Relaxed structures: Fd-3m Gd2Ti2O7(100) on F-43m BN(100)

1 cell of Gd2Ti2O7(100) on 8 of BN(100), with [01-1] along [001]; the film is strained by +0.8% and +0.8% in the plane and −0.4% along its normal. The learned potential PET-MAD placed the film on the substrate, for up to three pairs of terminations. DFT then relaxed up to 6 Å on each side of the interface, with the rest of the substrate held and the rest of the film rigid, and the same atoms of each slab alone.

The strained slab of Fd-3m Gd2Ti2O7(100) alone (16 Gd, 56 O and 16 Ti atoms), relaxed in r2SCAN+rVV10:
88
Lattice="5.1061 5.1061 0 -5.1061 5.1061 0 0 0 35.84" pbc="T T F"
O -1.317 4.24 6.872
O 0.889 6.446 6.874
Gd -2.424 2.449 7.766
Ti -0.267 5.396 7.777
O -1.35 6.479 8.896
O -3.606 3.628 9.084
O -0.549 3.829 9.21
O 1.298 5.674 9.21
O -1.306 1.327 9.663
Gd -2.46 5.041 10.276
Gd 0.088 7.587 10.276
Ti -0.163 2.664 10.494
Ti 2.464 5.29 10.492
O 1.311 3.816 11.257
O 0.897 1.22 11.438
O 3.908 4.231 11.44
O -1.237 6.366 11.646
O -1.319 3.421 11.672
O 1.708 6.446 11.669
O -3.803 3.824 12.197
Gd 2.561 2.565 12.802
Ti -5.029 5.049 12.768
Gd -0.012 5.139 12.918
Ti -2.527 2.546 13.023
O -1.265 1.29 13.665
O -1.741 3.835 14.141
O 1.287 3.842 14.136
O -3.811 5.926 14.13
O 1.282 6.866 14.132
O -0.796 8.955 14.14
O -1.264 6.395 14.607
Gd 0.009 2.565 15.397
Ti -2.545 5.118 15.396
Gd 2.562 5.119 15.398
Ti 0.009 7.671 15.399
O -3.819 3.844 16.187
O -1.267 1.289 16.66
O -1.271 4.315 16.663
O -3.351 6.401 16.654
O 0.816 6.39 16.654
O -1.259 8.476 16.665
O 1.288 3.843 17.131
Gd 0.008 0.012 17.922
Gd -2.543 2.567 17.92
Ti 2.56 2.564 17.92
Ti 0.009 5.119 17.92
O -1.266 6.396 18.711
O 1.282 1.76 19.178
O -3.819 3.842 19.183
O -0.796 3.849 19.187
O 3.365 3.835 19.188
O 1.295 5.926 19.177
O -1.264 1.289 19.653
Ti 0.009 2.565 20.445
Gd -2.545 5.119 20.445
Ti 2.562 5.118 20.442
Gd 0.009 7.671 20.444
O 1.287 3.844 21.234
O 0.816 1.284 21.7
O -1.259 3.37 21.711
O 3.835 4.315 21.709
O -1.267 6.395 21.706
O 1.755 6.401 21.701
O -3.819 3.843 22.178
Ti -5.073 5.094 22.81
Gd 2.544 2.584 22.911
Gd -0.006 5.121 23.041
Ti -2.471 2.48 23.058
O -1.25 1.271 23.634
O 1.315 3.813 24.148
O -3.872 5.986 24.155
O -0.855 8.998 24.153
O -1.631 3.769 24.413
O 1.361 6.763 24.407
O -1.239 6.369 24.545
Ti -2.721 5.208 25.326
Ti -0.089 7.844 25.324
Gd 0.084 2.501 25.504
Gd 2.631 5.036 25.506
O -3.86 3.877 26.159
O -3.082 6.377 26.611
O -1.264 8.221 26.599
O -1.056 1.078 26.654
O 1.194 3.931 26.876
Ti 2.27 2.854 28.001
Gd -5.022 5.046 27.995
O 1.198 1.694 28.896
O 3.434 3.922 28.896

The interface (64 B, 16 Gd, 64 N, 56 O and 16 Ti atoms), relaxed in r2SCAN+rVV10:
216
Lattice="5.1061 5.1061 0 -5.1061 5.1061 0 0 0 50.4" pbc="T T F"
N -0.002 3.834 6.69
N -2.555 6.387 6.69
N 2.551 6.387 6.69
N -0.002 8.94 6.69
B -0.996 3.83 7.643
B 0.99 3.831 7.643
B -3.549 6.383 7.643
B -1.563 6.384 7.643
B 1.557 6.383 7.643
B 3.543 6.384 7.643
B -0.996 8.936 7.643
B 0.99 8.937 7.643
N -1.277 2.553 8.468
N 1.275 2.553 8.468
N -3.83 5.106 8.468
N -1.278 5.106 8.468
N 1.276 5.106 8.468
N 3.828 5.106 8.468
N -1.277 7.659 8.468
N 1.275 7.659 8.468
B 0 0.021 9.392
B 0 2.533 9.393
B -2.553 2.574 9.392
B 2.553 2.574 9.392
B -2.553 5.086 9.393
B 0 5.127 9.392
B 2.553 5.086 9.393
B 0 7.639 9.393
N -0.001 1.276 10.283
N -2.554 3.829 10.283
N -0.001 3.83 10.273
N 2.553 3.829 10.283
N -2.554 6.383 10.273
N -0.001 6.383 10.283
N 2.553 6.383 10.273
N -0.001 8.936 10.273
B -1.276 1.276 11.182
B 1.276 1.276 11.182
B -3.83 3.83 11.182
B -1.277 3.83 11.182
B 1.277 3.83 11.182
B 3.83 3.83 11.182
B -1.276 6.383 11.182
B 1.276 6.383 11.182
N -1.277 2.553 12.085
N 1.277 2.553 12.085
N -3.83 5.106 12.085
N -1.277 5.106 12.085
N 1.277 5.106 12.085
N 3.83 5.106 12.085
N -1.276 7.659 12.085
N 1.276 7.659 12.085
B 0 0 12.988
B -2.553 2.553 12.988
B 0 2.553 12.988
B 2.553 2.553 12.988
B -2.553 5.106 12.988
B 0 5.106 12.988
B 2.553 5.106 12.988
B 0 7.659 12.988
N 0 1.276 13.89
N -2.553 3.83 13.89
N 0 3.83 13.89
N 2.553 3.83 13.89
N -2.553 6.383 13.89
N 0 6.383 13.89
N 2.553 6.383 13.89
N 0 8.936 13.89
B -1.276 1.276 14.793
B 1.276 1.276 14.793
B -3.83 3.83 14.793
B -1.277 3.83 14.793
B 1.277 3.83 14.793
B 3.83 3.83 14.793
B -1.276 6.383 14.793
B 1.276 6.383 14.793
N -1.277 2.553 15.696
N 1.277 2.553 15.696
N -3.83 5.106 15.696
N -1.277 5.106 15.696
N 1.277 5.106 15.696
N 3.83 5.106 15.696
N -1.276 7.659 15.696
N 1.276 7.659 15.696
B 0 0 16.598
B -2.553 2.553 16.598
B 0 2.553 16.598
B 2.553 2.553 16.598
B -2.553 5.106 16.598
B 0 5.106 16.598
B 2.553 5.106 16.598
B 0 7.659 16.598
N 0.006 1.291 17.502
N -2.568 3.835 17.501
N -0.001 3.828 17.498
N 2.573 3.82 17.5
N -2.555 6.384 17.504
N -0.005 6.372 17.502
N 2.552 6.384 17.488
N 0 8.935 17.502
B -1.287 1.315 18.385
B 1.293 1.307 18.417
B -1.279 3.837 18.399
B 1.276 3.823 18.389
B -1.293 6.353 18.421
B 1.285 6.353 18.395
B -1.241 8.925 18.401
B 1.245 8.932 18.407
N -1.297 2.568 19.292
N 1.304 2.557 19.334
N -3.862 5.14 19.34
N -1.307 5.098 19.322
N 1.303 5.087 19.27
N 3.845 5.136 19.295
N -1.247 7.625 19.348
N 1.267 7.629 19.304
B -0.025 0.317 20.147
B -2.583 2.825 20.119
B 2.596 2.845 20.134
B 2.565 4.856 20.062
B -2.582 4.813 20.155
B 0.052 7.303 20.198
B -0.023 2.601 20.298
B -0.032 5.089 20.317
O -0.007 3.827 21.018
N -0.107 1.323 21.115
N -2.719 3.803 21.066
N 2.689 3.887 21.055
N 0.108 6.302 21.127
Gd 1.208 4.6 22.893
Ti -0.827 1.554 22.981
O 2.556 6.409 23.635
O 0.053 0.317 23.82
O -0.162 2.991 23.829
O 2.6 3.305 24.021
O -2.274 4.951 24.092
O 0.353 5.555 24.739
Gd -3.395 6.665 25.046
Ti -1.117 4.33 25.211
Ti 1.712 6.664 25.4
Gd -0.997 9.171 25.359
O -2.171 2.906 26.096
O 2.554 5.45 26.442
O 0.387 7.631 26.389
O 0.404 3.389 26.521
O -4.717 5.491 26.494
O -1.758 5.513 26.553
O -2.147 8.027 27.067
Gd -0.83 1.686 27.747
Ti 1.573 4.113 27.749
Gd -3.451 4.238 27.758
Ti -0.919 6.755 27.823
O 0.385 5.483 28.555
O -2.169 2.929 29.026
O 0.855 2.925 29.022
O 2.93 5.008 29.031
O -2.162 5.953 29.03
O -0.086 8.044 29.02
O -4.722 5.484 29.497
Gd -0.892 4.204 30.288
Ti -3.446 6.758 30.289
Gd 1.66 6.757 30.287
Ti -0.893 9.31 30.286
O -2.167 8.035 31.078
O 0.379 2.458 31.544
O 0.384 5.481 31.55
O 0.39 8.504 31.544
O -2.641 5.49 31.555
O 3.41 5.478 31.553
O -2.168 2.93 32.022
Ti -0.892 1.651 32.811
Ti -3.447 4.202 32.811
Gd 1.662 4.206 32.81
Gd -0.893 6.757 32.812
O -4.721 5.483 33.601
O -0.086 2.938 34.067
O -2.176 5.008 34.078
O 2.944 5.953 34.077
O -2.169 8.036 34.073
O 0.855 8.031 34.068
O 0.384 5.484 34.544
Ti -0.893 4.204 35.332
Gd -3.446 6.757 35.334
Ti 1.66 6.758 35.336
Gd -0.892 9.31 35.335
O -2.167 2.929 36.124
O 0.39 3.398 36.591
O -4.722 5.481 36.596
O -1.696 5.478 36.6
O 2.465 5.49 36.601
O 0.378 7.564 36.591
O -2.168 8.036 37.068
Gd -0.915 1.699 37.815
Ti 1.646 4.269 37.825
Ti -0.819 6.866 37.839
Gd -3.462 4.175 37.89
O 0.389 5.473 38.524
O -0.159 8.176 38.915
O -2.098 2.972 39.146
O 2.942 5.178 39.083
O -2.055 5.902 39.272
O 0.495 0.5 39.415
O 0.885 3.047 39.351
Ti 4.248 4.473 40.247
Gd -0.691 4.369 40.293
Ti -3.248 6.792 40.303
Gd 2.102 6.711 40.703
O -2.059 8.122 40.914
O 0.583 8.547 41.265
O 3.782 5.584 41.541
O 0.273 5.802 41.639
O -1.983 3.343 41.946
O -3.024 6.016 42.061
Ti -3.459 4.193 42.535
Gd -0.82 7.351 42.537
O 0.663 8.496 43.789

The strained slab of Fd-3m Gd2Ti2O7(100) alone (16 Gd, 56 O and 16 Ti atoms), relaxed in r2SCAN+rVV10:
88
Lattice="5.1061 5.1061 0 -5.1061 5.1061 0 0 0 35.84" pbc="T T F"
O -0.109 2.688 6.886
Gd 1.056 4.205 8.101
Ti -0.862 1.706 8.162
O 0.024 0.24 8.724
O 2.442 6.388 8.684
O 2.629 3.104 9.003
O -2.193 4.673 9.142
O -0.098 2.774 9.422
O 0.334 5.414 9.809
Gd -3.355 6.368 9.983
Ti 1.659 6.598 10.432
Gd -1.038 9.15 10.394
Ti -1.113 4.202 10.464
O -2.259 2.851 11.289
O 0.303 7.572 11.399
O 2.536 5.4 11.476
O -4.741 5.452 11.533
O -1.823 5.502 11.635
O 0.288 3.496 11.786
O -2.146 8.043 12.191
Gd -0.829 1.694 12.835
Ti 1.581 4.148 12.892
Gd -3.482 4.239 12.89
Ti -0.937 6.785 12.905
O 0.393 5.497 13.664
O -2.161 2.944 14.136
O 0.863 2.939 14.131
O 2.938 5.022 14.141
O -2.154 5.967 14.14
O -0.078 8.058 14.13
O 0.392 0.393 14.607
Gd -0.884 4.218 15.398
Ti -3.438 6.772 15.399
Gd 1.668 6.772 15.397
Ti -0.885 9.325 15.395
O -2.16 8.05 16.187
O 0.386 2.472 16.654
O -2.634 5.504 16.664
O 0.392 5.496 16.659
O 3.418 5.492 16.663
O 0.398 8.518 16.654
O -2.161 2.944 17.131
Ti -0.884 1.666 17.92
Ti -3.44 4.217 17.92
Gd 1.67 4.22 17.919
Gd -0.885 6.771 17.922
O -4.713 5.497 18.711
O -0.078 2.952 19.176
O -2.168 5.022 19.187
O 2.952 5.967 19.186
O -2.161 8.05 19.182
O 0.863 8.045 19.178
O 0.392 5.499 19.653
Ti -0.885 4.218 20.442
Gd -3.438 6.772 20.444
Ti 1.668 6.772 20.445
Gd -0.884 9.325 20.444
O -2.16 2.943 21.234
O 0.398 3.412 21.701
O -4.715 5.496 21.706
O -1.688 5.492 21.709
O 2.473 5.504 21.711
O 0.386 7.578 21.7
O -2.161 8.05 22.177
Gd -0.907 1.713 22.924
Ti 1.654 4.284 22.934
Ti -0.811 6.88 22.949
Gd -3.454 4.189 23
O 0.397 5.487 23.634
O -0.151 8.19 24.025
O 2.949 5.192 24.193
O -2.091 2.986 24.255
O -2.047 5.917 24.381
O 0.502 0.514 24.524
O 0.892 3.062 24.46
Gd -0.683 4.383 25.402
Ti 4.256 4.487 25.357
Ti -3.24 6.806 25.413
Gd 2.11 6.725 25.812
O -2.051 8.136 26.023
O 0.591 8.561 26.375
O 3.79 5.598 26.65
O 0.281 5.817 26.749
O -1.975 3.358 27.055
O -3.017 6.03 27.171
Ti -3.451 4.208 27.645
Gd -0.812 7.365 27.647
O 0.671 8.511 28.898
